Relaxed structures from a DFT study of these cases:
- a Ga dangling bond (backed by three As) with added H near the interface of HfO2 on GaAs(110)
- a Ga dangling bond (backed by three As) near the interface of HfO2 on GaAs(110)

They can include metastable forms and reference structures, such as a clean host or a free molecule. Learned potentials proposed many of the starting structures, and made any amorphous part.

A periodic cell (As48Ga48H5Hf39O78, net moment 1 μB), relaxed in HSE06:
218
Lattice="11.3358 0 0 0 12.0234 0 -0.0142 0.5917 27.5038" pbc="T T T"
Ga 8.201 2.261 0.088
As 1.231 0.102 0.297
As 6.881 4.359 0.273
Ga 2.808 2.047 0.42
As 1.301 4.04 0.422
Ga 8.678 10.372 0.454
Ga 8.473 6.16 0.608
As 7.313 8.318 0.634
Ga 2.639 10.145 0.563
As 1.275 8.071 0.713
Ga 2.613 6.021 0.791
Ga 5.833 0.182 2.075
As 9.793 2.174 2.181
As 4.292 10.243 2.349
Ga 11.329 0.227 2.391
As 4.283 2.111 2.389
Ga 11.275 4.094 2.439
Ga 5.64 4.168 2.397
As 9.913 6.137 2.541
As 4.306 6.205 2.495
Ga 5.681 8.241 2.489
As 9.933 10.25 2.541
Ga 11.212 8.19 2.679
As 7.048 0.168 4.21
Ga 8.487 2.156 4.286
As 1.411 0.211 4.41
Ga 2.877 2.177 4.403
As 1.433 4.167 4.383
As 7.065 4.15 4.405
Ga 2.815 10.216 4.358
Ga 2.847 6.185 4.482
Ga 8.461 6.155 4.502
As 1.429 8.189 4.526
As 7.091 8.196 4.482
Ga 8.467 10.228 4.493
Ga 5.494 0.17 6.071
As 9.917 2.179 6.325
Ga 0.015 0.19 6.447
As 4.219 2.201 6.429
Ga 0.023 4.174 6.39
Ga 5.683 4.164 6.432
As 4.183 10.171 6.377
As 4.286 6.186 6.48
As 9.931 6.18 6.462
Ga 0.01 8.197 6.524
Ga 5.672 8.218 6.466
As 9.931 10.206 6.482
H 6.607 12.115 7.314
Ga 8.617 2.263 8.409
As 1.468 4.193 8.378
As 7.095 4.182 8.448
Ga 2.832 10.22 8.438
As 1.404 0.184 8.487
Ga 2.845 2.161 8.466
Ga 2.881 6.195 8.496
Ga 8.511 6.196 8.462
As 1.454 8.183 8.51
As 7.103 8.221 8.471
Ga 8.657 10.123 8.577
As 7.448 12.202 8.809
As 10.05 2.247 10.385
Ga 0.119 4.235 10.397
Ga 5.646 4.184 10.448
As 4.249 2.163 10.482
As 4.277 6.215 10.53
As 9.948 6.181 10.455
Ga 5.665 8.241 10.46
As 4.208 10.219 10.466
Ga 5.675 12.194 10.454
Ga 0.114 8.115 10.569
As 10.08 10.127 10.571
Ga 0.046 12.214 10.561
Ga 8.523 2.294 12.269
As 7.311 12.196 12.284
As 1.571 4.195 12.352
As 7.046 4.2 12.445
Ga 8.405 6.221 12.364
As 7.043 8.238 12.462
Ga 8.595 10.121 12.518
Ga 2.757 10.211 12.504
Ga 2.931 2.14 12.593
As 1.502 8.102 12.604
Ga 3.025 6.15 12.689
As 1.391 12.238 12.654
Ga 5.69 12.115 13.976
As 10.049 2.356 14.214
Ga 0.02 4.515 14.158
As 9.69 6.249 14.413
Ga 11.204 8.201 14.432
As 4.173 10.236 14.421
Ga 5.718 4.163 14.539
Ga 5.68 8.265 14.525
As 4.354 2.076 14.582
Ga 11.146 12.24 14.637
As 9.823 10.198 14.691
As 4.347 6.193 14.782
H 9.009 2.417 15.314
O 1.183 5.081 15.435
O 6.46 11.677 15.647
H 6.643 8.499 15.737
O 7.036 4.13 15.97
O 0.412 8.032 16.329
O 0.091 0.739 16.521
Hf 4.378 11.94 16.638
Hf 8.337 5.623 16.741
Hf 1.571 6.273 16.843
O 8.667 7.901 17.218
O 9.068 3.828 17.321
Hf 10.24 9.076 17.338
O 6.541 6.308 17.439
Hf 7.234 11.624 17.42
O 3.086 1.209 17.476
O 5.862 1.208 17.495
O 2.739 10.771 17.492
Hf 6.929 2.877 17.634
O 3.239 7.503 17.639
O 8.538 1.322 17.705
Hf 10.396 2.344 17.651
O 2.897 4.933 17.717
O 5.371 10.527 17.811
O 8.98 10.665 17.825
O 5.098 3.797 17.862
Hf 4.643 5.953 18.007
O 0.237 5.553 18.056
Hf 1.306 12.215 18.067
O 1.088 2.48 18.211
Hf 3.214 3.038 18.39
Hf 3.702 9.309 18.489
O 8.724 5.964 18.744
O 0.058 10.441 18.688
Hf 7.425 7.576 18.928
O 10.826 0.956 19.136
O 10.638 7.953 19.061
O 5.279 7.762 19.232
O 7.269 11.8 19.512
Hf 10.55 5.944 19.649
Hf 9.344 11.714 19.604
O 7.159 3.23 19.669
O 10.425 3.476 19.682
O 2.151 9.086 19.871
O 7.673 9.28 19.882
O 1.939 0.692 19.992
O 4.914 5.239 19.987
O 4.342 2.154 20.05
O 2.255 3.763 20.055
O 4.202 10.369 20.231
Hf 0.726 2.424 20.44
Hf 0.162 9.17 20.38
Hf 6.277 10.486 20.655
O 7.248 6.825 20.826
Hf 8.782 3.403 20.933
O 8.948 1.263 20.977
Hf 5.528 3.464 20.974
O 0.67 6.384 21.05
O 10.125 10.612 21.093
Hf 3.494 0.598 21.25
O 9.402 5.295 21.23
Hf 5.259 6.812 21.252
O 3.29 7.073 21.451
Hf 2.271 5.169 21.567
O 5.424 12.11 21.621
O 10.053 8.055 21.682
Hf 3.12 9.169 21.75
O 5.285 8.832 21.883
O 0.166 1.294 22.088
O 0.903 3.698 22.118
O 7.218 4.333 22.12
O 1.138 8.922 22.235
O 4.107 4.277 22.251
O 7.52 10.845 22.351
O 2.892 1.869 22.596
Hf 8.169 6.263 22.582
O 3.051 11.067 22.569
O 5.926 2.319 22.716
Hf 9.192 9.58 22.743
Hf 9.671 0.905 22.871
O 9.318 2.996 22.857
Hf 0.194 7.249 23.06
O 5.873 6.511 23.175
O 7.742 8.267 23.338
O 1.778 5.903 23.383
Hf 6.256 12.272 23.413
O 9.981 6.062 23.619
Hf 0.951 2.413 23.746
O 10.022 11.148 23.799
Hf 5.804 8.651 23.912
O 3.527 8.839 23.946
O 7.911 1.142 24.035
Hf 4.221 3.038 23.968
Hf 7.593 3.185 24.006
O 10.251 8.603 24.178
O 5.532 10.603 24.308
O 4.587 0.952 24.489
O 7.807 5.321 24.479
O 10.718 1.446 24.612
Hf 3.413 11.378 24.558
O 1.716 12.433 24.673
O 2.42 3.221 24.837
O 4.002 5.04 24.79
O 0.18 4.231 24.89
O 5.918 3.537 25.013
Hf 5.811 5.681 25.19
O 0.871 7.277 25.166
Hf 2.025 5.252 25.284
O 0.948 9.87 25.334
Hf 9.814 5.092 25.373
Hf 11.3 11.667 25.397
O 5.685 7.619 25.556
Hf 2.537 8.538 25.667
O 8.815 3.38 25.782
Hf 10.722 8.571 26.082
O 3.403 10.31 26.31
O 3.098 6.77 26.419
O 9.721 6.786 26.563
O 10.001 10.425 26.594
H 3.863 2.61 26.775
H 6.391 8.869 26.949
As 7.036 0.695 27.398

A periodic cell (As48Ga48H5Hf39O78, charge +1), relaxed in HSE06:
218
Lattice="11.3358 0 0 0 12.0234 0 -0.0142 0.5917 27.5038" pbc="T T T"
Ga 8.214 2.268 0.088
As 1.259 0.106 0.298
As 6.91 4.37 0.281
Ga 2.837 2.046 0.426
As 1.34 4.038 0.432
Ga 8.702 10.371 0.46
Ga 8.515 6.159 0.624
As 7.348 8.313 0.642
Ga 2.662 10.15 0.565
As 1.301 8.075 0.718
Ga 2.639 6.026 0.789
Ga 5.851 0.186 2.136
As 9.827 2.181 2.17
Ga 0.025 0.233 2.388
As 4.312 2.118 2.403
Ga 11.32 4.089 2.444
Ga 5.668 4.175 2.397
As 4.321 10.244 2.358
As 4.338 6.213 2.488
Ga 5.711 8.244 2.485
As 9.971 10.252 2.539
As 9.965 6.14 2.558
Ga 11.261 8.202 2.69
As 7.106 0.173 4.269
Ga 8.53 2.174 4.267
As 1.446 0.216 4.412
Ga 2.93 2.165 4.426
As 1.491 4.166 4.386
As 7.089 4.154 4.407
Ga 2.879 10.244 4.382
Ga 2.879 6.197 4.464
Ga 8.486 6.158 4.493
As 1.484 8.213 4.542
As 7.116 8.198 4.483
Ga 8.508 10.217 4.48
Ga 5.674 0.183 6.228
As 9.978 2.21 6.283
Ga 0.038 0.196 6.431
Ga 0.068 4.204 6.37
Ga 5.698 4.181 6.425
As 4.268 10.213 6.419
As 4.288 2.177 6.466
As 4.291 6.19 6.473
As 9.947 6.187 6.458
Ga 0.036 8.193 6.513
Ga 5.686 8.207 6.456
As 9.962 10.204 6.468
As 7.334 0.179 8.069
Ga 8.611 2.282 8.303
Ga 2.841 2.158 8.45
As 1.476 4.195 8.375
As 7.093 4.191 8.443
Ga 2.827 10.228 8.419
As 1.403 0.186 8.486
Ga 2.885 6.197 8.484
Ga 8.527 6.193 8.458
As 1.458 8.188 8.505
As 7.091 8.2 8.469
Ga 8.607 10.115 8.511
H 6.252 0.408 9.136
As 9.993 2.216 10.324
Ga 0.083 4.212 10.364
As 4.179 2.212 10.514
Ga 5.654 4.189 10.453
As 4.261 6.204 10.52
As 9.943 6.179 10.451
Ga 0.072 8.143 10.533
Ga 5.668 8.214 10.468
As 4.126 10.14 10.496
As 10.016 10.164 10.527
Ga 0.033 12.219 10.552
Ga 5.393 12.166 10.771
Ga 8.507 2.32 12.234
As 7.322 12.19 12.213
As 1.511 4.196 12.345
Ga 8.399 6.217 12.359
As 7.027 4.208 12.453
As 7.025 8.223 12.467
Ga 8.583 10.09 12.511
Ga 2.865 2.159 12.643
As 1.439 8.1 12.59
Ga 2.687 10.197 12.556
Ga 2.982 6.149 12.662
As 1.345 12.242 12.664
Ga 5.706 12.119 13.964
As 10.003 2.355 14.193
Ga 11.315 4.517 14.167
As 9.657 6.252 14.416
Ga 11.166 8.197 14.44
As 4.18 10.249 14.407
Ga 5.646 8.249 14.523
As 4.359 2.068 14.571
Ga 5.692 4.175 14.553
As 9.783 10.2 14.684
Ga 11.097 12.246 14.654
As 4.294 6.193 14.755
H 8.94 2.439 15.266
O 1.154 5.069 15.436
O 6.49 11.691 15.611
H 6.618 8.472 15.727
O 7.013 4.136 15.968
O 0.394 8.032 16.319
O 0.071 0.747 16.517
Hf 4.365 11.946 16.641
Hf 8.319 5.63 16.751
Hf 1.563 6.266 16.84
O 8.654 7.898 17.219
O 9.049 3.827 17.314
O 6.523 6.31 17.441
Hf 10.231 9.072 17.35
Hf 7.231 11.623 17.405
O 3.071 1.214 17.465
O 5.852 1.204 17.477
O 2.736 10.775 17.489
Hf 6.919 2.877 17.636
O 3.232 7.5 17.637
O 8.525 1.324 17.701
Hf 10.382 2.351 17.67
O 2.889 4.931 17.71
O 5.367 10.527 17.779
O 8.976 10.669 17.819
O 5.088 3.796 17.865
Hf 4.633 5.951 18.028
O 0.229 5.557 18.056
Hf 1.292 12.215 18.067
O 1.076 2.476 18.212
Hf 3.202 3.036 18.393
Hf 3.698 9.309 18.487
O 8.713 5.965 18.748
O 0.059 10.436 18.68
Hf 7.414 7.58 18.937
O 10.813 0.949 19.138
O 10.627 7.957 19.064
O 5.271 7.764 19.237
O 7.255 11.799 19.499
Hf 9.326 11.713 19.611
O 7.152 3.229 19.668
O 10.414 3.471 19.678
Hf 10.543 5.949 19.653
O 2.152 9.089 19.869
O 7.676 9.287 19.878
O 1.935 0.694 19.988
O 4.336 2.156 20.047
O 4.909 5.241 19.992
O 2.246 3.765 20.054
O 4.207 10.369 20.223
Hf 0.719 2.423 20.445
Hf 0.162 9.173 20.382
Hf 6.276 10.487 20.661
O 7.243 6.829 20.832
Hf 8.773 3.404 20.937
O 8.938 1.262 20.982
Hf 5.523 3.462 20.976
O 0.667 6.387 21.049
O 10.124 10.611 21.09
Hf 3.492 0.6 21.249
O 9.4 5.295 21.231
Hf 5.255 6.81 21.267
O 3.287 7.076 21.454
Hf 2.266 5.17 21.569
O 5.423 12.116 21.618
O 10.055 8.057 21.685
Hf 3.122 9.171 21.749
O 5.287 8.833 21.885
O 0.163 1.294 22.092
O 0.9 3.698 22.121
O 7.214 4.339 22.12
O 1.14 8.925 22.234
O 4.106 4.282 22.25
O 7.525 10.851 22.349
O 2.893 1.873 22.596
Hf 8.17 6.266 22.586
O 3.056 11.069 22.568
O 5.927 2.323 22.718
Hf 9.196 9.583 22.746
Hf 9.669 0.909 22.877
O 9.313 2.998 22.859
Hf 0.197 7.253 23.062
O 5.874 6.515 23.185
O 7.745 8.271 23.339
O 1.776 5.902 23.383
Hf 6.258 12.278 23.411
O 9.984 6.065 23.62
Hf 0.956 2.414 23.75
O 10.028 11.151 23.802
Hf 5.808 8.657 23.917
O 3.534 8.843 23.946
O 7.909 1.145 24.046
Hf 4.223 3.043 23.97
Hf 7.591 3.188 24.01
O 10.255 8.605 24.184
O 5.537 10.61 24.307
O 4.592 0.957 24.491
O 7.809 5.324 24.481
O 10.721 1.45 24.617
Hf 3.419 11.383 24.558
O 1.72 12.438 24.672
O 2.425 3.222 24.844
O 4.005 5.045 24.787
O 0.184 4.236 24.901
O 5.919 3.543 25.02
Hf 5.813 5.689 25.194
O 0.883 7.284 25.169
Hf 2.031 5.256 25.285
O 0.959 9.873 25.339
Hf 9.815 5.094 25.373
Hf 11.307 11.671 25.396
O 5.692 7.628 25.563
Hf 2.551 8.541 25.667
O 8.817 3.38 25.785
Hf 10.738 8.574 26.083
O 3.417 10.315 26.312
O 3.112 6.773 26.419
O 9.744 6.783 26.571
O 10.015 10.431 26.6
H 3.899 2.612 26.791
H 6.431 8.84 26.952
As 7.048 0.699 27.461
